Relaxed surfaces of SmTiCo11 (Imm2)

Miller indices refer to the conventional cell with roughly a = 4.7 Å, b = 8.4 Å, c = 8.3 Å. A slab's termination, or an adsorbate's site, needn't be the most stable one. Unless it was free, the lattice is the bulk crystal's, which may come from another functional.

A (101) slab (33 Co, 3 Sm and 3 Ti atoms, net moment 52.6 μB), relaxed in r2SCAN with the first 19 atoms held:
39
Lattice="6.3673 0 0 0.8367 6.3121 0 0 0 26.553" pbc="T T F"
Co 5.525 4.841 6.704
Ti 1.932 1.693 7.012
Co 5.94 2.582 7.431
Co 3.341 5.549 7.431
Co 4.386 0.795 7.465
Co 1.364 4.244 7.465
Co 3.578 3.135 8.037
Co 0.337 0.295 8.165
Co 5.128 1.752 9.445
Co 2.411 4.854 9.445
Co 2.699 0.832 9.453
Co 1.18 2.566 9.453
Sm 5.517 4.834 9.478
Co 3.422 2.999 10.537
Ti 0.391 0.342 10.957
Co 4.252 0.987 11.486
Co 5.965 2.71 11.49
Co 1.537 4.085 11.486
Co 3.471 5.557 11.49
Co 1.926 1.688 12.121
Co 5.961 5.223 12.394
Sm 3.855 3.378 13.445
Co 3.404 0.254 13.508
Co 5.873 1.134 13.513
Co 0.7 3.341 13.508
Co 1.896 5.673 13.513
Co 1.716 1.504 14.636
Ti 5.94 5.204 14.936
Co 4.159 1.333 15.556
Co 6.19 2.576 15.565
Co 1.868 3.948 15.556
Co 3.367 5.798 15.565
Co 0.228 0.2 16.279
Co 4.256 3.729 16.584
Co 6.579 4.204 17.237
Co 5.032 5.97 17.237
Co 5.292 1.83 17.529
Co 2.51 5.005 17.529
Sm 2.115 1.853 17.697

A (101) slab with F added as an adsorbate (33 Co, 1 F, 3 Sm and 3 Ti atoms, net moment 53.4 μB), relaxed in r2SCAN with the first 20 atoms held:
40
Lattice="6.3673 0 0 0.8367 6.3121 0 0 0 26.553" pbc="T T F"
Sm 2.122 1.859 6.388
Co 5.298 1.831 6.523
Co 2.511 5.012 6.523
Co 6.582 4.201 6.807
Co 5.03 5.973 6.807
Co 4.255 3.728 7.466
Co 0.229 0.201 7.788
Co 4.193 1.309 8.498
Co 6.195 2.578 8.489
Co 1.849 3.984 8.498
Co 3.37 5.803 8.489
Ti 5.929 5.195 9.11
Co 1.723 1.51 9.42
Co 5.863 1.115 10.537
Co 1.876 5.666 10.537
Co 3.416 0.254 10.557
Co 0.701 3.353 10.557
Sm 3.839 3.364 10.56
Co 5.944 5.208 11.661
Co 1.931 1.692 11.963
Co 4.245 0.985 12.579
Co 5.97 2.695 12.555
Co 1.534 4.078 12.579
Co 3.456 5.564 12.555
Ti 0.397 0.347 13.09
Co 3.407 2.986 13.547
Sm 5.508 4.824 14.541
Co 5.12 1.737 14.607
Co 2.392 4.846 14.607
Co 2.695 0.828 14.663
Co 1.174 2.563 14.664
Co 0.357 0.312 15.878
Co 3.567 3.126 16.057
Co 4.362 0.819 16.585
Co 5.98 2.596 16.561
Co 1.385 4.218 16.587
Co 3.359 5.587 16.561
Co 5.564 4.876 17.308
Ti 1.931 1.69 17.352
F 1.919 1.681 19.123

A (101) slab with F added as an adsorbate (33 Co, 1 F, 3 Sm and 3 Ti atoms, net moment 53.1 μB), relaxed in r2SCAN with the first 19 atoms held:
40
Lattice="6.3673 0 0 0.8367 6.3121 0 0 0 26.553" pbc="T T F"
Co 5.525 4.841 6.704
Ti 1.932 1.693 7.012
Co 5.94 2.582 7.431
Co 3.341 5.549 7.431
Co 4.386 0.795 7.465
Co 1.364 4.244 7.465
Co 3.578 3.135 8.037
Co 0.337 0.295 8.165
Co 5.128 1.752 9.445
Co 2.411 4.854 9.445
Co 2.699 0.832 9.453
Co 1.18 2.566 9.453
Sm 5.517 4.834 9.478
Co 3.422 2.999 10.537
Ti 0.391 0.342 10.957
Co 4.252 0.987 11.486
Co 5.965 2.71 11.49
Co 1.537 4.085 11.486
Co 3.471 5.557 11.49
Co 1.926 1.684 12.113
Co 5.953 5.214 12.385
Sm 3.842 3.376 13.445
Co 3.399 0.248 13.505
Co 5.868 1.125 13.504
Co 0.707 3.336 13.506
Co 1.892 5.682 13.515
Co 1.736 1.516 14.648
Ti 5.925 5.174 14.926
Co 4.167 1.321 15.528
Co 6.199 2.573 15.554
Co 1.851 4.01 15.57
Co 3.358 5.797 15.597
Co 0.22 0.207 16.15
Co 4.202 3.712 16.583
Co 6.593 4.146 17.238
Co 5.103 5.954 17.166
Co 5.268 1.854 17.5
Co 2.511 5.044 17.665
Sm 2.093 1.795 17.816
F 1.81 0.031 19.147

A (101) slab with F added as an adsorbate (33 Co, 1 F, 3 Sm and 3 Ti atoms, net moment 53.3 μB), relaxed in r2SCAN with the first 19 atoms held:
40
Lattice="6.3673 0 0 0.8367 6.3121 0 0 0 26.553" pbc="T T F"
Co 5.525 4.841 6.704
Ti 1.932 1.693 7.012
Co 5.94 2.582 7.431
Co 3.341 5.549 7.431
Co 4.386 0.795 7.465
Co 1.364 4.244 7.465
Co 3.578 3.135 8.037
Co 0.337 0.295 8.165
Co 5.128 1.752 9.445
Co 2.411 4.854 9.445
Co 2.699 0.832 9.453
Co 1.18 2.566 9.453
Sm 5.517 4.834 9.478
Co 3.422 2.999 10.537
Ti 0.391 0.342 10.957
Co 4.252 0.987 11.486
Co 5.965 2.71 11.49
Co 1.537 4.085 11.486
Co 3.471 5.557 11.49
Co 1.922 1.69 12.113
Co 5.956 5.225 12.393
Sm 3.845 3.386 13.437
Co 3.398 0.256 13.508
Co 5.868 1.141 13.519
Co 0.688 3.349 13.507
Co 1.887 5.683 13.522
Co 1.716 1.528 14.636
Ti 5.933 5.208 14.944
Co 4.147 1.357 15.526
Co 1.871 3.978 15.546
Co 6.201 2.6 15.583
Co 3.344 5.804 15.568
Co 0.232 0.226 16.241
Co 4.266 3.739 16.539
Co 4.995 5.993 17.217
Co 6.497 4.223 17.306
Co 5.245 1.817 17.504
Co 2.555 5.093 17.603
Sm 2.101 1.94 17.722
F 1.598 3.828 18.903

A (101) slab (33 Co, 3 Sm and 3 Ti atoms, net moment 52.8 μB), relaxed in r2SCAN with the first 20 atoms held:
39
Lattice="6.3673 0 0 0.8367 6.3121 0 0 0 26.553" pbc="T T F"
Sm 2.122 1.859 6.388
Co 5.298 1.831 6.523
Co 2.511 5.012 6.523
Co 6.582 4.201 6.807
Co 5.03 5.973 6.807
Co 4.255 3.728 7.466
Co 0.229 0.201 7.788
Co 4.193 1.309 8.498
Co 6.195 2.578 8.489
Co 1.849 3.984 8.498
Co 3.37 5.803 8.489
Ti 5.929 5.195 9.11
Co 1.723 1.51 9.42
Co 5.863 1.115 10.537
Co 1.876 5.666 10.537
Co 3.416 0.254 10.557
Co 0.701 3.353 10.557
Sm 3.839 3.364 10.56
Co 5.944 5.208 11.661
Co 1.931 1.692 11.963
Co 5.967 2.7 12.543
Co 3.46 5.56 12.543
Co 4.251 0.983 12.573
Co 1.533 4.085 12.573
Ti 0.396 0.347 13.121
Co 3.415 2.992 13.525
Co 2.699 0.832 14.606
Co 5.126 1.755 14.607
Co 1.179 2.567 14.606
Sm 5.51 4.828 14.567
Co 2.413 4.852 14.607
Co 0.325 0.284 15.892
Co 3.581 3.137 16.032
Co 4.386 0.805 16.588
Co 5.944 2.596 16.614
Co 1.375 4.242 16.588
Co 3.355 5.551 16.614
Ti 1.922 1.683 17.042
Co 5.548 4.86 17.347
